Relaxed structures from a DFT study of Ta at the coincidence interface of Cu(111) with N-terminated WC-type TaN(0001)

They can include metastable forms and reference structures, such as a clean host or a free molecule. Learned potentials proposed many of the starting structures, and made any amorphous part.

A slab (Cu83N36Ta28), relaxed in r2SCAN with the first 30 atoms held:
147
Lattice="7.5849 4.3791 0 -7.5849 4.3791 0 0 0 35.15" pbc="T T F"
Ta 0.838 1.462 13.418
Ta -1.683 2.925 13.418
Ta 3.374 2.925 13.418
Ta -4.218 4.389 13.418
Ta 0.839 4.39 13.418
Ta 5.895 4.39 13.418
Ta -1.69 5.841 13.418
Ta 3.366 5.841 13.418
Ta 0.846 7.304 13.418
N -3.373 2.926 14.565
N 1.684 2.925 14.565
N -0.845 7.305 14.565
N -0.845 1.466 14.683
N -5.901 4.385 14.675
N -0.845 4.385 14.675
N 4.212 4.385 14.675
N -3.373 5.845 14.683
N 1.684 5.845 14.683
Cu 0.448 0.782 16.236
Cu -0.899 2.927 16.236
Cu 4.157 2.927 16.236
Cu -4.612 5.067 16.236
Cu 0.445 5.067 16.236
Cu 5.502 5.067 16.236
Cu -2.08 5.161 16.236
Cu 2.977 5.161 16.236
Cu 1.629 7.306 16.236
Cu -3.373 2.926 16.441
Cu 1.684 2.925 16.441
Cu -0.845 7.305 16.441
N -0.844 1.464 6.495
N -3.372 2.924 6.496
N 1.685 2.924 6.496
N -5.9 4.383 6.495
N -0.844 4.383 6.495
N 4.213 4.383 6.495
N -3.372 5.843 6.495
N 1.685 5.843 6.495
N -0.844 7.303 6.496
Ta 0.84 1.467 7.539
Ta -1.688 2.926 7.539
Ta 3.368 2.926 7.539
Ta -4.216 4.386 7.539
Ta 0.84 4.386 7.539
Ta 5.896 4.386 7.539
Ta -1.688 5.846 7.539
Ta 3.368 5.846 7.539
Ta 0.84 7.306 7.539
N -0.845 1.466 9.103
N -3.373 2.926 9.104
N 1.683 2.926 9.104
N -5.902 4.386 9.104
N -0.845 4.386 9.103
N 4.211 4.386 9.103
N -3.373 5.845 9.103
N 1.683 5.845 9.103
N -0.845 7.305 9.104
Ta 0.841 1.466 10.509
Ta -1.688 2.925 10.509
Ta 3.369 2.925 10.509
Ta -4.216 4.385 10.509
Ta 0.841 4.385 10.509
Ta 5.897 4.385 10.509
Ta -1.687 5.845 10.509
Ta 3.369 5.845 10.509
Ta 0.84 7.305 10.509
N -0.845 1.466 11.931
N -3.373 2.925 11.925
N 1.684 2.926 11.925
N -5.901 4.385 11.931
N -0.844 4.385 11.931
N 4.212 4.385 11.931
N -3.373 5.845 11.931
N 1.684 5.845 11.931
N -0.845 7.305 11.925
Cu -5.903 4.384 18.296
Cu -0.846 4.384 18.3
Cu 4.21 4.385 18.299
Cu -2.103 2.175 18.367
Cu 0.397 2.199 18.365
Cu 2.953 2.173 18.364
Cu -3.361 4.401 18.364
Cu 1.698 4.401 18.367
Cu 6.753 4.399 18.367
Cu -2.132 6.578 18.365
Cu 0.423 6.554 18.367
Cu 2.925 6.579 18.364
Cu -0.846 1.465 20.435
Cu 1.68 1.457 20.411
Cu -4.643 3.661 20.411
Cu -2.106 3.658 20.41
Cu 0.414 3.659 20.411
Cu 2.953 3.653 20.41
Cu 5.47 3.659 20.413
Cu -3.375 5.845 20.434
Cu -0.851 5.837 20.413
Cu 1.681 5.846 20.435
Cu 4.206 5.838 20.411
Cu 0.427 8.037 20.411
Cu 0.42 0.739 22.487
Cu -3.374 2.924 22.474
Cu -0.85 2.932 22.482
Cu 1.682 2.926 22.474
Cu 4.215 2.928 22.488
Cu -4.638 5.115 22.484
Cu -2.107 5.117 22.488
Cu 0.418 5.115 22.486
Cu 2.949 5.108 22.482
Cu 5.475 5.115 22.486
Cu -0.838 7.309 22.471
Cu 1.686 7.305 22.487
Cu 0.408 2.204 24.546
Cu 2.946 2.199 24.539
Cu -5.905 4.384 24.54
Cu -3.372 4.383 24.539
Cu -2.098 6.582 24.545
Cu 2.948 6.563 24.546
Cu -2.115 2.197 24.553
Cu -0.85 4.391 24.555
Cu 1.681 4.38 24.553
Cu 4.213 4.38 24.555
Cu 6.743 4.388 24.553
Cu 0.423 6.577 24.553
Cu -0.857 1.476 26.617
Cu 1.676 1.469 26.599
Cu -4.638 3.649 26.598
Cu 2.946 3.645 26.618
Cu -2.12 3.661 26.619
Cu 0.405 3.66 26.616
Cu 5.489 3.66 26.618
Cu -3.369 5.848 26.599
Cu 1.686 5.831 26.617
Cu 4.208 5.832 26.616
Cu -0.835 5.855 26.618
Cu 0.427 8.04 26.62
Cu 0.369 0.738 28.693
Cu -3.355 2.883 28.689
Cu -0.851 2.927 28.685
Cu 1.654 2.964 28.689
Cu 4.234 2.964 28.691
Ta -4.642 5.114 28.744
Cu -2.066 5.117 28.691
Cu 0.415 5.115 28.679
Cu 2.944 5.111 28.684
Cu 5.473 5.114 28.679
Cu -0.845 7.306 28.689
Cu 1.659 7.262 28.693
